Relaxed surfaces of Ge6N7 (P6/m)

Miller indices refer to the conventional cell with roughly a = 14.6 Å, c = 3.1 Å. A slab's termination, or an adsorbate's site, needn't be the most stable one. Unless it was free, the lattice is the bulk crystal's, which may come from another functional.

A (10-10) slab (12 Ge and 14 N atoms), relaxed in r2SCAN:
26
Lattice="3.052 0 0 0 14.772 0 0 0 24.2899" pbc="T T F"
Ge 1.526 14.566 6.876
N 0 13.592 7.419
N 1.526 1.414 7.916
Ge 0 1.482 8.958
Ge 0 13.114 9.226
N 1.526 12.232 9.822
N 0 14.767 10.008
N 0 2.818 10.279
Ge 1.526 2.762 11.352
Ge 1.526 12.23 11.73
Ge 0 0.162 11.824
N 1.526 6.282 11.988
N 0 9.028 11.968
N 1.526 1.104 12.302
N 0 13.13 12.322
Ge 0 7.224 12.466
Ge 1.526 9.928 12.56
Ge 1.526 4.624 12.938
N 0 4.568 14.011
N 0 7.391 14.281
N 1.526 9.926 14.468
Ge 0 9.044 15.064
Ge 0 5.904 15.332
N 1.526 5.972 16.373
N 0 8.566 16.871
Ge 1.526 7.592 17.414

A (21-31) slab (48 Ge and 56 N atoms), relaxed in r2SCAN with the first 45 atoms held:
104
Lattice="15.084 0 0 -5.9982 14.8153 0 0 0 24.045" pbc="T T F"
Ge -0.841 9.93 10.129
Ge 1.14 12.248 10.105
N 6.079 0.824 10.183
Ge 8.012 5.986 10.314
Ge -2.396 7.241 10.267
N 6.242 6.597 10.381
N 0.618 8.872 10.398
N 5.055 3.777 10.507
N -0.774 6.25 10.458
N 10.613 4.379 10.63
N 8.947 1.718 10.779
N -0.478 11.589 10.877
N -2.145 8.929 11.026
N 3.414 9.53 11.149
N 9.242 7.058 11.198
N 7.851 4.436 11.258
N 2.226 6.71 11.276
Ge 0.457 7.321 11.342
Ge 10.864 6.067 11.389
Ge 9.31 3.378 11.527
N 2.389 12.484 11.473
Ge 7.328 1.06 11.551
Ge 6.231 3.944 11.933
Ge 5.669 6.935 12.125
Ge 3.417 7.88 12.112
Ge 2.855 10.871 12.304
Ge -0.224 11.438 12.71
Ge 1.758 13.756 12.686
N 6.696 2.331 12.764
Ge -1.778 8.748 12.848
Ge 8.629 7.494 12.895
N -0.156 7.757 13.039
N 6.86 8.105 12.961
N 1.235 10.379 12.979
N 5.672 5.285 13.088
N 11.231 5.887 13.211
N 9.564 3.226 13.36
N 0.139 13.097 13.458
N -1.528 10.436 13.607
N 4.031 11.038 13.73
N 8.468 5.943 13.839
N 9.86 8.566 13.779
N 2.843 8.218 13.857
Ge 1.074 8.829 13.923
Ge 11.482 7.574 13.97
Ge 4.523 4.013 6.839
Ge 1.845 7.979 6.966
N 0.18 7.175 7.537
Ge 0.65 11.344 7.504
N 5.817 5.066 7.774
N 9.431 3.22 7.894
Ge 12.297 5.539 7.945
Ge -1.142 8.334 7.86
Ge 7.55 4.297 7.969
N -1.344 4.59 8.058
N 8.514 0.188 8.223
N 3.915 2.867 8.244
N -1.038 10.065 8.271
N -2.637 7.39 8.405
N 6.975 2.673 8.454
N 8.636 5.662 8.624
N 2.762 7.933 8.597
N 0.277 12.989 8.627
Ge 0.904 14.634 8.742
Ge 10.192 4.579 8.795
N 1.698 4.994 8.83
Ge -0.048 5.668 8.753
Ge 8.666 1.861 8.876
Ge 2.128 3.069 8.946
N 1.873 10.974 8.959
Ge 5.388 2.412 9.36
Ge 5.109 5.419 9.492
Ge 2.82 6.312 9.536
Ge 2.246 9.359 9.709
Ge 7.938 2.639 14.13
Ge 9.909 4.894 14.086
N 3.043 14.003 14.058
Ge 6.829 5.491 14.563
Ge 6.298 8.403 14.717
Ge 4.058 9.326 14.773
Ge 3.287 12.333 14.775
Ge 8.109 0.446 15.171
N 7.355 3.859 15.361
Ge 0.236 13.043 15.383
Ge 9.23 9.058 15.548
Ge -1.119 10.461 15.456
N 0.454 9.357 15.632
N 6.276 6.799 15.681
N 11.893 7.401 15.795
N 7.443 9.292 15.828
N 0.59 14.783 15.831
N 1.903 12.116 15.913
N 10.108 4.779 15.96
N 10.528 10.179 16.148
N -0.952 12.035 16.223
N 5.282 12.656 16.157
Ge -3.086 9.288 16.313
Ge 1.861 10.331 16.26
N 3.506 9.778 16.423
Ge 10.466 6.487 16.503
N 9.127 7.563 16.772
N 6.163 12.55 16.794
Ge 8.498 4.146 16.851
Ge 7.2 7.727 17.242

A (21-30) slab (36 Ge and 42 N atoms), relaxed in r2SCAN:
78
Lattice="3.052 0 0 0 39.083 0 0 0 31.1134" pbc="T T F"
Ge 1.526 3.689 6.974
N 0 2.584 7.147
N 1.526 4.853 8.503
Ge 0 1.519 8.687
N 1.526 0.487 8.948
N 1.526 33.211 9.019
Ge 1.526 31.308 9.287
Ge 0 4.559 9.507
Ge 0 33.942 9.767
N 0 35.816 9.894
N 0 2.805 9.987
N 0 30.918 10.333
Ge 1.526 36.474 10.744
Ge 1.526 38.919 10.742
N 0 5.365 11.202
N 0 33.5 11.531
N 0 0.479 11.606
Ge 1.526 17.52 11.637
Ge 0 2.344 11.752
N 0 16.422 11.843
Ge 0 31.737 12.017
Ge 1.526 4.947 12.192
N 1.526 3.066 12.522
N 1.526 35.837 12.544
Ge 0 34.813 12.798
N 1.526 31.459 13.044
N 1.526 18.732 13.128
Ge 0 15.404 13.415
N 1.526 14.381 13.707
N 1.526 8.056 13.916
Ge 0 18.469 14.141
Ge 1.526 6.185 14.3
N 0 33.771 14.352
Ge 1.526 32.704 14.491
Ge 0 8.802 14.662
N 0 16.73 14.674
N 0 10.67 14.751
N 0 5.796 15.302
Ge 1.526 13.784 15.52
Ge 1.526 11.34 15.593
N 0 19.329 15.811
N 0 8.395 16.44
N 0 14.455 16.362
Ge 0 16.323 16.452
Ge 1.526 31.504 16.622
Ge 1.526 18.94 16.813
N 0 30.437 16.761
Ge 0 6.656 16.973
N 1.526 17.069 17.198
N 1.526 10.744 17.407
Ge 0 9.721 17.699
N 1.526 6.393 17.985
N 1.526 32.749 18.069
Ge 0 29.395 18.315
N 1.526 22.059 18.591
N 1.526 28.371 18.569
Ge 1.526 20.178 18.921
Ge 0 32.471 19.096
N 0 8.703 19.27
Ge 0 22.781 19.362
Ge 1.526 7.605 19.477
N 0 24.646 19.508
N 0 30.708 19.582
N 0 19.759 19.911
Ge 1.526 25.289 20.372
Ge 1.526 27.734 20.37
N 0 33.29 20.78
N 0 22.32 21.126
N 0 28.392 21.22
Ge 0 30.266 21.346
Ge 0 20.566 21.607
Ge 1.526 32.9 21.826
N 1.526 30.997 22.095
N 1.526 24.638 22.165
Ge 0 23.606 22.427
N 1.526 20.272 22.611
N 0 22.541 23.966
Ge 1.526 21.435 24.14

A (21-30) slab (36 Ge and 42 N atoms), relaxed in r2SCAN:
78
Lattice="3.052 0 0 0 39.083 0 0 0 31.1134" pbc="T T F"
Ge 1.526 3.62 6.882
N 0 2.522 7.077
N 1.526 4.812 8.394
Ge 0 1.481 8.631
N 1.526 0.453 8.907
N 1.526 33.202 9.018
Ge 1.526 31.295 9.291
Ge 0 4.535 9.401
Ge 0 33.933 9.764
N 0 2.787 9.91
N 0 35.807 9.888
N 0 30.913 10.338
Ge 1.526 36.466 10.737
Ge 1.526 38.912 10.711
N 0 5.369 11.085
N 0 33.495 11.531
N 0 0.486 11.564
Ge 0 2.354 11.682
Ge 1.526 17.585 11.723
N 0 16.487 11.915
Ge 0 31.734 12.019
Ge 1.526 4.965 12.081
N 1.526 3.089 12.44
N 1.526 35.835 12.539
Ge 0 34.81 12.795
N 1.526 31.456 13.046
N 1.526 18.774 13.237
Ge 0 15.442 13.466
N 1.526 14.413 13.74
N 1.526 8.083 13.836
Ge 1.526 6.206 14.19
Ge 0 18.495 14.243
N 0 33.771 14.35
Ge 1.526 32.703 14.491
Ge 0 8.816 14.595
N 0 10.684 14.717
N 0 16.746 14.747
N 0 5.801 15.184
Ge 1.526 13.786 15.542
Ge 1.526 11.339 15.571
N 0 19.324 15.929
N 0 8.379 16.366
N 0 14.441 16.397
Ge 0 16.308 16.518
Ge 1.526 31.505 16.623
N 0 30.437 16.763
Ge 0 6.63 16.87
Ge 1.526 18.919 16.924
N 1.526 17.041 17.278
N 1.526 10.711 17.374
Ge 0 9.683 17.648
N 1.526 6.351 17.876
N 1.526 32.752 18.068
Ge 0 29.398 18.319
N 1.526 28.373 18.574
N 1.526 22.036 18.674
Ge 1.526 20.159 19.033
Ge 0 32.474 19.095
N 0 8.637 19.199
Ge 1.526 7.54 19.391
Ge 0 22.771 19.431
N 0 24.639 19.549
N 0 30.713 19.583
N 0 19.756 20.028
Ge 1.526 25.296 20.403
Ge 1.526 27.742 20.377
N 0 33.295 20.776
N 0 22.338 21.203
N 0 28.401 21.225
Ge 0 30.275 21.349
Ge 0 20.59 21.712
Ge 1.526 32.912 21.823
N 1.526 31.006 22.095
N 1.526 24.672 22.206
Ge 0 23.644 22.482
N 1.526 20.313 22.719
N 0 22.603 24.036
Ge 1.526 21.505 24.231

A (12-30) slab (36 Ge and 42 N atoms), relaxed in r2SCAN:
78
Lattice="3.052 0 0 0 39.083 0 0 0 30.8275" pbc="T T F"
Ge 1.526 7.084 6.989
N 1.526 8.963 7.412
N 0 6.356 7.833
Ge 0 9.383 8.368
N 0 17.537 8.655
Ge 1.526 18.629 8.878
N 0 11.091 9.149
N 1.526 14.938 9.592
Ge 0 6.527 9.696
Ge 0 15.995 9.715
N 0 8.347 9.865
Ge 1.526 11.405 10.176
N 1.526 5.904 10.558
N 1.526 19.179 10.723
Ge 1.526 13.693 11.038
N 0 16.738 11.385
Ge 0 9.127 11.513
N 1.526 10.175 11.638
Ge 0 18.55 11.557
Ge 1.526 32.358 11.601
N 0 13.989 12.073
N 1.526 34.22 12.089
Ge 1.526 6.557 12.352
N 0 31.599 12.417
N 0 7.604 12.6
Ge 0 15.681 12.872
Ge 0 34.605 13.06
N 0 18.703 13.429
N 0 3.617 13.604
N 1.526 16.084 13.847
Ge 1.526 4.655 13.888
N 0 36.283 13.903
Ge 1.526 17.96 14.206
Ge 0 31.702 14.285
N 1.526 1.013 14.47
N 0 33.515 14.518
Ge 0 2.056 14.633
Ge 1.526 36.56 14.942
N 1.526 31.047 15.124
N 1.526 5.244 15.703
Ge 1.526 38.814 15.886
Ge 0 34.236 16.194
N 0 2.776 16.309
N 1.526 35.278 16.357
Ge 0 4.589 16.543
Ge 1.526 18.331 16.622
N 0 0.008 16.924
Ge 1.526 31.636 16.939
N 1.526 20.207 16.981
N 0 32.675 17.223
N 0 17.589 17.398
Ge 0 1.687 17.767
Ge 0 20.61 17.956
N 0 28.687 18.227
N 0 4.692 18.41
Ge 1.526 29.735 18.476
N 1.526 2.071 18.738
N 0 22.302 18.754
Ge 1.526 3.934 19.227
N 1.526 26.116 19.19
Ge 0 17.741 19.271
Ge 0 27.164 19.314
N 0 19.553 19.443
Ge 1.526 22.598 19.79
N 1.526 17.112 20.104
N 1.526 30.387 20.27
Ge 1.526 24.886 20.651
N 0 27.944 20.963
Ge 0 20.296 21.113
Ge 0 29.765 21.132
N 1.526 21.353 21.236
N 0 25.2 21.678
Ge 1.526 17.662 21.949
N 0 18.755 22.173
Ge 0 26.909 22.459
N 0 29.935 22.995
N 1.526 27.328 23.416
Ge 1.526 29.207 23.838

A (11-20) slab (24 Ge and 28 N atoms), relaxed in r2SCAN:
52
Lattice="3.052 0 0 0 25.5859 0 0 0 26.9279" pbc="T T F"
N 0 4.54 6.938
Ge 1.526 5.655 6.954
Ge 1.526 19.583 7.157
N 1.526 21.507 7.25
N 0 19.011 8.113
Ge 0 22.083 8.121
N 1.526 2.16 8.341
Ge 0 3.222 8.265
N 0 23.9 8.598
N 1.526 6.539 8.664
Ge 0 6.076 9.6
Ge 1.526 24.385 9.556
N 0 4.263 9.767
N 0 21.318 9.773
Ge 0 19.496 9.919
Ge 1.526 1.206 9.993
N 1.526 19.029 10.875
N 0 1.688 10.957
N 1.526 23.424 11.207
Ge 0 22.369 11.263
Ge 0 3.501 11.424
N 0 6.573 11.411
N 1.526 4.078 12.308
Ge 1.526 5.988 12.312
Ge 1.526 19.979 12.53
N 0 21.054 12.594
N 0 17.325 14.334
Ge 1.526 18.4 14.398
Ge 1.526 6.805 14.616
N 1.526 8.715 14.62
N 0 6.22 15.517
Ge 0 9.292 15.504
N 1.526 14.955 15.721
Ge 0 16.009 15.664
N 0 11.105 15.971
N 1.526 19.35 16.053
Ge 1.526 11.587 16.934
Ge 0 18.883 17.009
N 0 8.53 17.161
N 0 17.061 17.155
Ge 0 6.717 17.328
Ge 1.526 13.993 17.372
N 1.526 6.254 18.264
N 0 14.479 18.33
N 1.526 10.633 18.587
Ge 0 9.571 18.663
Ge 0 16.296 18.807
N 0 19.368 18.815
N 1.526 16.872 19.678
Ge 1.526 18.796 19.771
Ge 1.526 7.138 19.974
N 0 8.253 19.99
